Relaxed surfaces of YCuO2 (P63/mmc)

Miller indices refer to the conventional cell with roughly a = 3.5 Å, c = 11.4 Å. A slab's termination, or an adsorbate's site, needn't be the most stable one. Unless it was free, the lattice is the bulk crystal's, which may come from another functional.

A (10-10) slab (8 Cu, 16 O and 8 Y atoms), relaxed in r2SCAN+rVV10:
32
Lattice="3.5277 0 0 0 11.387 0 0 0 26.5021" pbc="T T F"
O 0 6.741 7.807
Cu 0 8.54 7.842
O 0 10.34 7.807
Y 1.764 5.906 8.733
Y 1.764 11.174 8.733
O 0 1.041 9.672
Cu 0 2.847 9.749
O 0 4.652 9.672
O 1.764 6.721 10.773
Cu 1.764 8.54 10.777
O 1.764 10.36 10.773
Y 0 0.092 11.731
Y 0 5.601 11.731
O 1.764 1.042 12.785
Cu 1.764 2.847 12.801
O 1.764 4.652 12.785
O 0 6.735 13.717
Cu 0 8.54 13.701
O 0 10.345 13.717
Y 1.764 5.786 14.771
Y 1.764 11.295 14.771
O 0 1.027 15.729
Cu 0 2.847 15.725
O 0 4.666 15.729
O 1.764 6.735 16.83
Cu 1.764 8.54 16.753
O 1.764 10.346 16.83
Y 0 0.213 17.77
Y 0 5.481 17.77
O 1.764 1.047 18.695
Cu 1.764 2.847 18.66
O 1.764 4.646 18.695

A (21-30) slab (18 Cu, 36 O and 18 Y atoms), relaxed in r2SCAN+rVV10:
72
Lattice="9.3335 0 0 0 11.387 0 0 0 25.3076" pbc="T T F"
O 0.739 6.74 7.739
O 0.739 10.34 7.739
Cu 0.743 8.54 7.78
Y 2.607 5.771 8.279
Y 2.607 11.31 8.279
O 4.399 1.063 8.489
Cu 4.369 2.847 8.547
O 4.399 4.631 8.489
O 6.705 6.758 8.98
Cu 6.727 8.54 9.045
O 6.705 10.322 8.98
Y 8.673 5.983 9.255
Y 8.673 11.097 9.255
O 1.284 1.032 9.588
Cu 1.346 2.847 9.635
O 1.284 4.661 9.588
O 3.307 6.726 10.061
Cu 3.275 8.54 10.11
O 3.307 10.354 10.061
Y 5.384 0.116 10.231
Y 5.384 5.577 10.231
O 7.436 1.042 10.69
O 7.436 4.651 10.69
Cu 7.461 2.847 10.751
O 0.063 6.734 11.182
Cu 0.079 8.54 11.198
O 0.063 10.347 11.182
Y 1.996 0.137 11.6
Y 1.996 5.557 11.6
O 4.031 1.042 11.913
Cu 4.032 2.847 11.929
O 4.031 4.652 11.913
Cu 6.038 8.54 12.15
O 6.029 6.725 12.186
O 6.029 10.355 12.186
Y 8 0 12.654
Y 8 5.693 12.654
O 0.637 1.032 13.121
O 0.637 4.662 13.121
Cu 0.629 2.847 13.158
O 2.635 6.735 13.395
Cu 2.634 8.54 13.378
O 2.635 10.345 13.395
Y 4.671 5.83 13.707
Y 4.671 11.25 13.707
O 6.604 1.04 14.125
Cu 6.587 2.847 14.11
O 6.604 4.653 14.125
O 8.565 6.736 14.617
Cu 8.539 8.54 14.556
O 8.565 10.345 14.617
Y 1.283 5.81 15.077
Y 1.283 11.271 15.077
O 3.36 1.033 15.247
Cu 3.392 2.847 15.197
O 3.36 4.661 15.247
O 5.383 6.726 15.72
Cu 5.321 8.54 15.672
O 5.383 10.355 15.72
Y 7.327 0.29 16.052
Y 7.327 5.404 16.052
O 9.295 1.064 16.327
Cu 9.273 2.847 16.262
O 9.295 4.629 16.327
O 2.268 6.756 16.818
Cu 2.297 8.54 16.76
O 2.268 10.324 16.818
Y 4.06 0.077 17.029
Y 4.06 5.616 17.029
Cu 5.924 2.847 17.527
O 5.928 1.047 17.569
O 5.928 4.647 17.569

A (10-10) slab (12 Cu, 24 O and 12 Y atoms), relaxed in r2SCAN+rVV10 with the first 16 atoms held:
48
Lattice="3.5277 0 0 0 11.387 0 0 0 32.6123" pbc="T T F"
O 0 6.72 13.76
Cu 0 8.54 13.76
O 0 10.361 13.76
Y 1.764 0 14.779
Y 1.764 5.693 14.779
O 0 1.026 15.797
Cu 0 2.847 15.797
O 0 4.667 15.797
O 1.764 6.72 16.815
Cu 1.764 8.54 16.815
O 1.764 10.361 16.815
Y 0 0 17.834
Y 0 5.693 17.834
O 1.764 1.026 18.852
Cu 1.764 2.847 18.852
O 1.764 4.667 18.852
O 0 6.739 7.823
O 0 10.341 7.823
Cu 0 8.54 7.865
Y 1.764 5.893 8.739
Y 1.764 11.188 8.739
O 0 1.04 9.691
O 0 4.653 9.691
Cu 0 2.847 9.77
O 1.764 6.726 10.773
Cu 1.764 8.54 10.769
O 1.764 10.355 10.773
Y 0 0.055 11.742
Y 0 5.638 11.742
O 1.764 1.044 12.765
Cu 1.764 2.847 12.758
O 1.764 4.65 12.765
O 0 6.737 19.847
O 0 10.343 19.847
Cu 0 8.54 19.855
Y 1.764 5.749 20.87
Y 1.764 11.332 20.87
O 0 1.032 21.839
Cu 0 2.847 21.843
O 0 4.661 21.839
Cu 1.764 8.54 22.842
O 1.764 6.734 22.921
O 1.764 10.347 22.921
Y 0 0.199 23.873
Y 0 5.494 23.873
Cu 1.764 2.847 24.747
O 1.764 1.046 24.789
O 1.764 4.648 24.789
